Relaxed surfaces of VW2Mo2 (C2/m)

Miller indices refer to the conventional cell with roughly a = 12.9 Å, b = 4.4 Å, c = 2.7 Å, beta = 98.2°. A slab's termination, or an adsorbate's site, needn't be the most stable one. Unless it was free, the lattice is the bulk crystal's, which may come from another functional.

A (40-1) slab (8 Mo, 4 V and 8 W atoms), relaxed in RPBE:
20
Lattice="4.4477 0 0 -2.2239 7.8854 0 0 0 21.4659" pbc="T T F"
Mo 2.224 3.158 7.426
Mo 2.224 0.014 7.452
V 0 1.573 7.491
W -0.001 4.722 7.453
W 2.224 6.349 7.46
Mo 2.224 1.561 9.602
W 0 3.134 9.607
W 2.224 4.76 9.608
Mo 0 6.335 9.616
V 2.224 7.878 9.612
W 0 1.54 11.858
W 2.224 3.167 11.859
Mo 0 4.74 11.864
V 2.224 6.309 11.854
Mo 0 7.851 11.85
W 2.224 1.579 14.013
Mo 0 3.142 14.04
V 2.224 4.728 13.975
Mo 0 6.287 14.014
W 2.224 7.837 14.006

A (40-1) slab with H added as an adsorbate (1 H, 16 Mo, 8 V and 16 W atoms), relaxed in RPBE with the first 20 atoms held:
41
Lattice="2.2239 7.8854 0 -8.8954 0 0 0 0 21.4659" pbc="T T F"
Mo -6.672 0.014 6.202
Mo -2.224 0.014 6.202
V -4.448 1.573 6.241
V 0 1.573 6.241
Mo -6.672 3.158 6.176
Mo -2.224 3.158 6.176
W -4.448 4.722 6.203
W -0.001 4.722 6.203
W -6.672 6.349 6.21
W -2.224 6.349 6.21
Mo -6.672 1.561 8.352
Mo -2.224 1.561 8.352
W -4.448 3.134 8.357
W 0 3.134 8.357
W -6.672 4.76 8.358
W -2.224 4.76 8.358
Mo -4.448 6.335 8.366
Mo 0 6.335 8.366
V -6.672 7.878 8.362
V -2.224 7.878 8.362
W -4.448 1.543 10.605
W 0.005 1.542 10.6
W -6.671 3.167 10.61
W -2.224 3.17 10.612
Mo -4.453 4.741 10.61
Mo 0.002 4.745 10.617
V -6.67 6.311 10.606
V -2.225 6.305 10.608
Mo -4.447 7.849 10.597
Mo 0.005 7.857 10.592
V -6.637 4.728 12.734
V -2.243 4.729 12.745
W -6.67 1.583 12.769
W -2.232 1.563 12.758
Mo -4.443 3.142 12.79
Mo 0.006 3.146 12.805
Mo -4.449 6.291 12.764
Mo 0.01 6.291 12.783
W -2.231 7.836 12.755
W -6.671 7.856 12.757
H -0.666 4.724 13.827

A (40-1) slab with H added as an adsorbate (1 H, 16 Mo, 8 V and 16 W atoms), relaxed in RPBE with the first 20 atoms held:
41
Lattice="2.2239 7.8854 0 -8.8954 0 0 0 0 21.4659" pbc="T T F"
Mo -6.672 0.014 6.202
Mo -2.224 0.014 6.202
V -4.448 1.573 6.241
V 0 1.573 6.241
Mo -6.672 3.158 6.176
Mo -2.224 3.158 6.176
W -4.448 4.722 6.203
W -0.001 4.722 6.203
W -6.672 6.349 6.21
W -2.224 6.349 6.21
Mo -6.672 1.561 8.352
Mo -2.224 1.561 8.352
W -4.448 3.134 8.357
W 0 3.134 8.357
W -6.672 4.76 8.358
W -2.224 4.76 8.358
Mo -4.448 6.335 8.366
Mo 0 6.335 8.366
V -6.672 7.878 8.362
V -2.224 7.878 8.362
W -4.447 1.548 10.61
W -0.002 1.54 10.608
W -6.674 3.166 10.614
W -2.218 3.168 10.605
Mo -4.445 4.742 10.617
Mo -0.001 4.743 10.615
V -6.678 6.309 10.603
V -2.222 6.31 10.6
Mo -4.454 7.851 10.597
Mo 0 7.853 10.597
V -2.229 4.738 12.735
W -6.689 1.587 12.789
W -2.231 1.578 12.768
Mo -0.043 3.146 12.787
Mo -4.433 3.152 12.79
V -6.68 4.717 12.757
Mo -4.442 6.3 12.754
Mo -0.004 6.284 12.766
W -6.673 7.833 12.759
W -2.218 7.848 12.754
H -6.041 3.144 13.868

A (40-1) slab with H added as an adsorbate (1 H, 16 Mo, 8 V and 16 W atoms), relaxed in RPBE with the first 20 atoms held:
41
Lattice="2.2239 7.8854 0 -8.8954 0 0 0 0 21.4659" pbc="T T F"
Mo -6.672 0.014 6.202
Mo -2.224 0.014 6.202
V -4.448 1.573 6.241
V 0 1.573 6.241
Mo -6.672 3.158 6.176
Mo -2.224 3.158 6.176
W -4.448 4.722 6.203
W -0.001 4.722 6.203
W -6.672 6.349 6.21
W -2.224 6.349 6.21
Mo -6.672 1.561 8.352
Mo -2.224 1.561 8.352
W -4.448 3.134 8.357
W 0 3.134 8.357
W -6.672 4.76 8.358
W -2.224 4.76 8.358
Mo -4.448 6.335 8.366
Mo 0 6.335 8.366
V -6.672 7.878 8.362
V -2.224 7.878 8.362
W -4.448 1.542 10.605
W 0.007 1.546 10.603
W -6.665 3.168 10.608
W -2.224 3.164 10.604
Mo -4.446 4.743 10.614
Mo -0.003 4.74 10.616
V -6.669 6.311 10.614
V -2.23 6.309 10.599
Mo -0.004 7.848 10.602
Mo -4.444 7.854 10.601
V -2.217 4.719 12.734
W -6.669 1.585 12.769
W -2.23 1.57 12.761
Mo -4.443 3.149 12.79
Mo -0.008 3.129 12.778
V -6.653 4.728 12.757
Mo -4.405 6.286 12.761
Mo -0.019 6.278 12.764
W -6.652 7.838 12.781
W -2.217 7.84 12.761
H 1.589 6.274 13.854

A (40-1) slab with OH added as an adsorbate (1 H, 16 Mo, 1 O, 8 V and 16 W atoms), relaxed in RPBE with the first 20 atoms held:
42
Lattice="2.2239 7.8854 0 -8.8954 0 0 0 0 21.4659" pbc="T T F"
Mo -6.672 0.014 6.202
Mo -2.224 0.014 6.202
V -4.448 1.573 6.241
V 0 1.573 6.241
Mo -6.672 3.158 6.176
Mo -2.224 3.158 6.176
W -4.448 4.722 6.203
W -0.001 4.722 6.203
W -6.672 6.349 6.21
W -2.224 6.349 6.21
Mo -6.672 1.561 8.352
Mo -2.224 1.561 8.352
W -4.448 3.134 8.357
W 0 3.134 8.357
W -6.672 4.76 8.358
W -2.224 4.76 8.358
Mo -4.448 6.335 8.366
Mo 0 6.335 8.366
V -6.672 7.878 8.362
V -2.224 7.878 8.362
W -4.447 1.543 10.61
W -0.006 1.548 10.613
W -6.671 3.167 10.601
W -2.226 3.167 10.629
Mo -4.444 4.744 10.617
Mo -0.006 4.74 10.62
V -6.669 6.31 10.598
V -2.232 6.316 10.594
Mo -0.012 7.845 10.584
Mo -4.448 7.852 10.594
V -6.685 4.729 12.725
Mo 0 6.31 12.744
W -6.67 7.841 12.746
W -6.697 1.577 12.77
W -2.248 1.551 12.797
Mo -4.54 3.148 12.787
Mo 0.042 3.169 12.802
V -2.241 4.761 12.786
Mo -4.442 6.277 12.765
W -2.219 7.843 12.76
O -1.697 3.22 14.167
H -1.67 3.207 15.138

A (40-1) slab with OH added as an adsorbate (1 H, 16 Mo, 1 O, 8 V and 16 W atoms), relaxed in RPBE with the first 20 atoms held:
42
Lattice="2.2239 7.8854 0 -8.8954 0 0 0 0 21.4659" pbc="T T F"
Mo -6.672 0.014 6.202
Mo -2.224 0.014 6.202
V -4.448 1.573 6.241
V 0 1.573 6.241
Mo -6.672 3.158 6.176
Mo -2.224 3.158 6.176
W -4.448 4.722 6.203
W -0.001 4.722 6.203
W -6.672 6.349 6.21
W -2.224 6.349 6.21
Mo -6.672 1.561 8.352
Mo -2.224 1.561 8.352
W -4.448 3.134 8.357
W 0 3.134 8.357
W -6.672 4.76 8.358
W -2.224 4.76 8.358
Mo -4.448 6.335 8.366
Mo 0 6.335 8.366
V -6.672 7.878 8.362
V -2.224 7.878 8.362
W -0.001 1.541 10.602
W -4.456 1.55 10.594
W -6.673 3.169 10.602
W -2.229 3.16 10.602
Mo -4.444 4.74 10.622
Mo -0.006 4.745 10.622
V -6.668 6.311 10.596
V -2.225 6.31 10.627
Mo -0.006 7.848 10.61
Mo -4.445 7.85 10.604
V -6.69 4.734 12.725
W -6.66 1.565 12.766
W -2.227 1.585 12.757
Mo -4.442 3.139 12.791
Mo 0.01 3.132 12.776
V -2.232 4.668 12.796
Mo -4.538 6.271 12.761
Mo 0.049 6.278 12.782
W 2.208 7.843 12.762
W -2.255 7.866 12.799
O -1.681 6.202 14.155
H -1.647 6.212 15.126

A (510) slab (8 Mo, 4 V and 8 W atoms), relaxed in RPBE:
20
Lattice="2.741 0 0 -0.9233 12.8466 0 0 0 21.4656" pbc="T T F"
W 1.845 5.131 7.44
Mo 0.006 7.733 7.439
Mo 2.692 0.037 7.484
W 0.86 2.575 7.481
V 0.889 10.318 7.511
V 1.813 1.291 9.609
Mo -0.017 3.85 9.629
W 0.901 6.418 9.619
W 1.826 9.018 9.593
Mo -0.019 11.591 9.613
W 2.735 0.027 11.847
Mo 0.912 2.595 11.837
V 1.822 5.154 11.857
Mo -0.01 7.7 11.853
W 0.886 10.273 11.872
W 1.79 1.314 14.026
W 0.034 3.87 13.984
Mo 0.944 6.408 13.982
V 1.824 8.973 13.954
Mo -0.034 11.558 14.027

A (510) slab with H added as an adsorbate (1 H, 16 Mo, 8 V and 16 W atoms), relaxed in RPBE with the first 20 atoms held:
41
Lattice="5.482 0 0 -0.9233 12.8466 0 0 0 21.4656" pbc="T T F"
Mo 2.692 0.037 6.234
Mo 5.433 0.037 6.234
W 0.86 2.575 6.231
W 3.601 2.575 6.231
W 1.845 5.131 6.19
W 4.586 5.131 6.19
Mo 0.006 7.733 6.189
Mo 2.747 7.733 6.189
V 0.889 10.318 6.261
V 3.63 10.318 6.261
W 1.826 9.018 8.343
W 4.567 9.018 8.343
V 1.813 1.291 8.359
V 4.554 1.291 8.359
Mo -0.017 3.85 8.379
Mo 2.724 3.85 8.379
W 0.901 6.418 8.369
W 3.642 6.418 8.369
Mo -0.019 11.591 8.363
Mo 2.722 11.591 8.363
W 2.735 0.025 10.593
W 5.476 0.026 10.595
Mo 0.907 2.593 10.581
Mo 3.649 2.59 10.584
V 1.821 5.145 10.598
V 4.563 5.15 10.606
Mo -0.01 7.697 10.605
Mo 2.73 7.701 10.612
W 0.888 10.273 10.625
W 3.63 10.274 10.621
W 0.018 3.874 12.731
W 2.747 3.872 12.726
Mo 3.654 6.386 12.728
V 1.837 8.988 12.706
V 4.578 8.969 12.725
W 1.785 1.317 12.771
W 4.525 1.317 12.772
Mo 0.929 6.414 12.761
Mo -0.021 11.568 12.772
Mo 2.718 11.555 12.771
H 0.529 8.098 13.737

A (510) slab with H added as an adsorbate (1 H, 16 Mo, 8 V and 16 W atoms), relaxed in RPBE with the first 20 atoms held:
41
Lattice="5.482 0 0 -0.9233 12.8466 0 0 0 21.4656" pbc="T T F"
Mo 2.692 0.037 6.234
Mo 5.433 0.037 6.234
W 0.86 2.575 6.231
W 3.601 2.575 6.231
W 1.845 5.131 6.19
W 4.586 5.131 6.19
Mo 0.006 7.733 6.189
Mo 2.747 7.733 6.189
V 0.889 10.318 6.261
V 3.63 10.318 6.261
W 1.826 9.018 8.343
W 4.567 9.018 8.343
V 1.813 1.291 8.359
V 4.554 1.291 8.359
Mo -0.017 3.85 8.379
Mo 2.724 3.85 8.379
W 0.901 6.418 8.369
W 3.642 6.418 8.369
Mo -0.019 11.591 8.363
Mo 2.722 11.591 8.363
W 2.735 0.026 10.593
W 5.476 0.027 10.596
Mo 0.909 2.593 10.583
Mo 3.65 2.594 10.584
V 4.567 5.145 10.595
V 1.82 5.151 10.608
Mo -0.009 7.697 10.612
Mo 2.735 7.698 10.609
W 0.888 10.277 10.618
W 3.628 10.276 10.623
W 0.019 3.876 12.725
W 2.76 3.875 12.728
Mo 0.91 6.408 12.743
V 1.85 8.978 12.723
V 4.589 8.986 12.7
W 1.785 1.313 12.768
W 4.527 1.318 12.773
Mo 3.698 6.419 12.763
Mo -0.02 11.555 12.774
Mo 2.716 11.561 12.776
H 2.245 7.369 13.791

A (510) slab with H added as an adsorbate (1 H, 16 Mo, 8 V and 16 W atoms), relaxed in RPBE with the first 20 atoms held:
41
Lattice="5.482 0 0 -0.9233 12.8466 0 0 0 21.4656" pbc="T T F"
Mo 2.692 0.037 6.234
Mo 5.433 0.037 6.234
W 0.86 2.575 6.231
W 3.601 2.575 6.231
W 1.845 5.131 6.19
W 4.586 5.131 6.19
Mo 0.006 7.733 6.189
Mo 2.747 7.733 6.189
V 0.889 10.318 6.261
V 3.63 10.318 6.261
W 1.826 9.018 8.343
W 4.567 9.018 8.343
V 1.813 1.291 8.359
V 4.554 1.291 8.359
Mo -0.017 3.85 8.379
Mo 2.724 3.85 8.379
W 0.901 6.418 8.369
W 3.642 6.418 8.369
Mo -0.019 11.591 8.363
Mo 2.722 11.591 8.363
W 2.739 0.024 10.599
W 5.475 0.029 10.59
Mo 0.913 2.591 10.584
Mo 3.654 2.593 10.583
V 1.821 5.152 10.603
V 4.561 5.151 10.605
Mo -0.013 7.694 10.604
Mo 2.727 7.695 10.6
W 0.882 10.272 10.628
W 3.624 10.272 10.629
W 0.04 3.862 12.732
W 2.783 3.868 12.727
Mo 0.931 6.401 12.73
Mo 3.667 6.404 12.729
V 1.796 8.977 12.724
V 4.533 8.963 12.7
W 1.806 1.309 12.772
W 4.541 1.303 12.769
Mo -0.057 11.542 12.797
Mo 2.735 11.559 12.79
H 1.411 10.572 13.822

A (510) slab with OH added as an adsorbate (1 H, 16 Mo, 1 O, 8 V and 16 W atoms), relaxed in RPBE with the first 20 atoms held:
42
Lattice="5.482 0 0 -0.9233 12.8466 0 0 0 21.4656" pbc="T T F"
Mo 2.692 0.037 6.234
Mo 5.433 0.037 6.234
W 0.86 2.575 6.231
W 3.601 2.575 6.231
W 1.845 5.131 6.19
W 4.586 5.131 6.19
Mo 0.006 7.733 6.189
Mo 2.747 7.733 6.189
V 0.889 10.318 6.261
V 3.63 10.318 6.261
W 1.826 9.018 8.343
W 4.567 9.018 8.343
V 1.813 1.291 8.359
V 4.554 1.291 8.359
Mo -0.017 3.85 8.379
Mo 2.724 3.85 8.379
W 0.901 6.418 8.369
W 3.642 6.418 8.369
Mo -0.019 11.591 8.363
Mo 2.722 11.591 8.363
W 2.734 0.027 10.587
W 5.474 0.024 10.594
Mo 0.905 2.592 10.578
Mo 3.651 2.586 10.581
V 1.818 5.135 10.587
V 4.563 5.155 10.607
Mo -0.005 7.7 10.615
Mo 2.731 7.701 10.62
W 0.885 10.271 10.63
W 3.625 10.273 10.616
W 0.019 3.881 12.73
W 2.745 3.859 12.721
Mo 3.633 6.347 12.708
V 1.881 9.024 12.739
W 1.779 1.318 12.773
W 4.512 1.314 12.774
Mo 0.947 6.38 12.778
V 4.553 9.006 12.761
Mo -0.03 11.598 12.762
Mo 2.707 11.554 12.768
O 0.525 8.222 14.061
H 0.56 8.261 15.03

A (510) slab with OH added as an adsorbate (1 H, 16 Mo, 1 O, 8 V and 16 W atoms), relaxed in RPBE with the first 20 atoms held:
42
Lattice="5.482 0 0 -0.9233 12.8466 0 0 0 21.4656" pbc="T T F"
Mo 2.692 0.037 6.234
Mo 5.433 0.037 6.234
W 0.86 2.575 6.231
W 3.601 2.575 6.231
W 1.845 5.131 6.19
W 4.586 5.131 6.19
Mo 0.006 7.733 6.189
Mo 2.747 7.733 6.189
V 0.889 10.318 6.261
V 3.63 10.318 6.261
W 1.826 9.018 8.343
W 4.567 9.018 8.343
V 1.813 1.291 8.359
V 4.554 1.291 8.359
Mo -0.017 3.85 8.379
Mo 2.724 3.85 8.379
W 0.901 6.418 8.369
W 3.642 6.418 8.369
Mo -0.019 11.591 8.363
Mo 2.722 11.591 8.363
W 0.001 0.037 10.58
W 2.736 0.026 10.595
Mo 0.917 2.592 10.581
Mo 3.653 2.598 10.583
V 1.819 5.155 10.605
V 4.561 5.151 10.597
Mo -0.008 7.699 10.608
Mo 2.732 7.699 10.594
W 0.887 10.271 10.637
W 3.632 10.269 10.64
W 0.046 3.861 12.732
W 2.791 3.865 12.735
Mo 0.938 6.368 12.712
Mo 3.68 6.41 12.718
V 4.5 8.928 12.736
W 1.807 1.299 12.777
W 4.559 1.32 12.767
V 1.827 8.965 12.757
Mo -0.018 11.589 12.816
Mo 2.763 11.623 12.756
O 0.36 9.714 14.076
H 0.328 9.656 15.044

A (510) slab with OH added as an adsorbate (1 H, 16 Mo, 1 O, 8 V and 16 W atoms), relaxed in RPBE with the first 20 atoms held:
42
Lattice="5.482 0 0 -0.9233 12.8466 0 0 0 21.4656" pbc="T T F"
Mo 2.692 0.037 6.234
Mo 5.433 0.037 6.234
W 0.86 2.575 6.231
W 3.601 2.575 6.231
W 1.845 5.131 6.19
W 4.586 5.131 6.19
Mo 0.006 7.733 6.189
Mo 2.747 7.733 6.189
V 0.889 10.318 6.261
V 3.63 10.318 6.261
W 1.826 9.018 8.343
W 4.567 9.018 8.343
V 1.813 1.291 8.359
V 4.554 1.291 8.359
Mo -0.017 3.85 8.379
Mo 2.724 3.85 8.379
W 0.901 6.418 8.369
W 3.642 6.418 8.369
Mo -0.019 11.591 8.363
Mo 2.722 11.591 8.363
W 2.734 0.019 10.604
W 5.466 0.032 10.577
Mo 0.913 2.589 10.583
Mo 3.652 2.594 10.58
V 4.566 5.146 10.603
V 1.822 5.151 10.599
Mo -0.007 7.697 10.607
Mo 2.729 7.687 10.586
W 0.884 10.275 10.643
W 3.624 10.269 10.634
W 0.03 3.864 12.732
W 2.783 3.869 12.73
Mo 0.945 6.409 12.729
Mo 3.674 6.403 12.727
V 4.484 8.904 12.685
W 1.799 1.313 12.763
W 4.532 1.298 12.765
V 1.85 8.952 12.772
Mo -0.09 11.566 12.82
Mo 2.779 11.57 12.811
O 1.387 10.461 14.139
H 1.436 10.462 15.108

A (111) slab (8 Mo, 4 V and 8 W atoms), relaxed in RPBE:
20
Lattice="5.2245 0 0 1.4088 6.7239 0 0 0 21.4745" pbc="T T F"
W 5.676 4.715 7.444
Mo 2.835 6.069 7.444
V 3.779 0.68 7.512
Mo 0.94 2.017 7.46
W 3.303 3.337 7.477
Mo 5.207 0.025 9.607
V 2.342 1.358 9.616
Mo 4.717 2.68 9.624
W 1.861 4.026 9.625
W 4.246 5.408 9.599
W 2.807 6.087 11.849
Mo 3.767 0.709 11.85
V 0.917 2.031 11.858
Mo 3.276 3.364 11.867
W 5.646 4.704 11.876
W 5.18 0.051 13.998
Mo 2.318 1.371 14.015
V 4.704 2.708 13.962
Mo 1.832 4.044 14.03
W 4.216 5.397 14.031

A (111) slab with H added as an adsorbate (1 H, 8 Mo, 4 V and 8 W atoms), relaxed in RPBE with the first 10 atoms held:
21
Lattice="5.2245 0 0 1.4088 6.7239 0 0 0 21.4745" pbc="T T F"
Mo 0.94 2.017 6.21
W 3.303 3.337 6.227
W 5.676 4.715 6.194
Mo 2.835 6.069 6.194
V 3.779 0.68 6.262
W 4.246 5.408 8.349
Mo 5.207 0.025 8.357
V 2.342 1.358 8.366
Mo 4.717 2.68 8.374
W 1.861 4.026 8.375
Mo 3.771 0.71 10.599
V 0.924 2.033 10.608
Mo 3.277 3.367 10.617
W 5.646 4.704 10.623
W 2.805 6.088 10.602
V 4.708 2.716 12.74
W 5.162 0.05 12.76
Mo 2.33 1.377 12.787
Mo 1.862 4.081 12.781
W 4.222 5.394 12.781
H 0.575 1.495 13.84

A (111) slab with H added as an adsorbate (1 H, 8 Mo, 4 V and 8 W atoms), relaxed in RPBE with the first 10 atoms held:
21
Lattice="5.2245 0 0 1.4088 6.7239 0 0 0 21.4745" pbc="T T F"
Mo 0.94 2.017 6.21
W 3.303 3.337 6.227
W 5.676 4.715 6.194
Mo 2.835 6.069 6.194
V 3.779 0.68 6.262
W 4.246 5.408 8.349
Mo 5.207 0.025 8.357
V 2.342 1.358 8.366
Mo 4.717 2.68 8.374
W 1.861 4.026 8.375
Mo 3.765 0.711 10.6
V 0.916 2.031 10.607
Mo 3.281 3.368 10.617
W 5.651 4.709 10.626
W 2.806 6.092 10.596
W 5.212 0.076 12.74
V 4.686 2.699 12.725
Mo 2.336 1.374 12.771
Mo 1.836 4.046 12.803
W 4.221 5.396 12.807
H 5.303 4.116 13.837

A (111) slab with H added as an adsorbate (1 H, 8 Mo, 4 V and 8 W atoms), relaxed in RPBE with the first 10 atoms held:
21
Lattice="5.2245 0 0 1.4088 6.7239 0 0 0 21.4745" pbc="T T F"
Mo 0.94 2.017 6.21
W 3.303 3.337 6.227
W 5.676 4.715 6.194
Mo 2.835 6.069 6.194
V 3.779 0.68 6.262
W 4.246 5.408 8.349
Mo 5.207 0.025 8.357
V 2.342 1.358 8.366
Mo 4.717 2.68 8.374
W 1.861 4.026 8.375
Mo 3.763 0.71 10.6
V 0.925 2.033 10.606
Mo 3.279 3.369 10.618
W 5.644 4.708 10.627
W 2.803 6.09 10.595
W 5.182 0.059 12.749
Mo 2.309 1.372 12.765
V 4.7 2.715 12.759
Mo 1.839 4.073 12.808
W 4.229 5.433 12.781
H 3.034 2.811 13.836

A (111) slab with OH added as an adsorbate (1 H, 8 Mo, 1 O, 4 V and 8 W atoms), relaxed in RPBE with the first 10 atoms held:
22
Lattice="5.2245 0 0 1.4088 6.7239 0 0 0 21.4745" pbc="T T F"
Mo 0.94 2.017 6.21
W 3.303 3.337 6.227
W 5.676 4.715 6.194
Mo 2.835 6.069 6.194
V 3.779 0.68 6.262
W 4.246 5.408 8.349
Mo 5.207 0.025 8.357
V 2.342 1.358 8.366
Mo 4.717 2.68 8.374
W 1.861 4.026 8.375
Mo 3.78 0.712 10.595
V 0.925 2.032 10.621
Mo 3.273 3.372 10.614
W 5.64 4.703 10.624
W 2.804 6.091 10.603
W 5.14 0.014 12.774
Mo 2.34 1.392 12.769
V 4.641 2.723 12.778
Mo 1.877 4.139 12.79
W 4.225 5.394 12.779
O 0.542 1.577 14.146
H 0.467 1.523 15.112

A (111) slab with OH added as an adsorbate (1 H, 8 Mo, 1 O, 4 V and 8 W atoms), relaxed in RPBE with the first 10 atoms held:
22
Lattice="5.2245 0 0 1.4088 6.7239 0 0 0 21.4745" pbc="T T F"
Mo 0.94 2.017 6.21
W 3.303 3.337 6.227
W 5.676 4.715 6.194
Mo 2.835 6.069 6.194
V 3.779 0.68 6.262
W 4.246 5.408 8.349
Mo 5.207 0.025 8.357
V 2.342 1.358 8.366
Mo 4.717 2.68 8.374
W 1.861 4.026 8.375
Mo 3.775 0.702 10.585
V 0.918 2.032 10.618
Mo 3.266 3.357 10.627
W 5.645 4.695 10.628
W 2.813 6.089 10.594
W 6.538 6.682 12.742
Mo 2.359 1.357 12.811
V 4.672 2.688 12.771
Mo 1.847 4.091 12.808
W 4.183 5.415 12.779
O 1.028 2.574 14.149
H 1.017 2.605 15.119

A (111) slab with OH added as an adsorbate (1 H, 8 Mo, 1 O, 4 V and 8 W atoms), relaxed in RPBE with the first 10 atoms held:
22
Lattice="5.2245 0 0 1.4088 6.7239 0 0 0 21.4745" pbc="T T F"
Mo 0.94 2.017 6.21
W 3.303 3.337 6.227
W 5.676 4.715 6.194
Mo 2.835 6.069 6.194
V 3.779 0.68 6.262
W 4.246 5.408 8.349
Mo 5.207 0.025 8.357
V 2.342 1.358 8.366
Mo 4.717 2.68 8.374
W 1.861 4.026 8.375
Mo 3.77 0.711 10.598
V 0.922 2.018 10.6
Mo 3.269 3.359 10.627
W 5.632 4.693 10.623
W 2.804 6.079 10.6
W 5.162 0.049 12.743
Mo 2.264 1.287 12.77
V 4.746 2.695 12.788
Mo 1.803 4.011 12.791
W 4.244 5.421 12.8
O 3.638 3.858 14.174
H 3.727 3.898 15.14
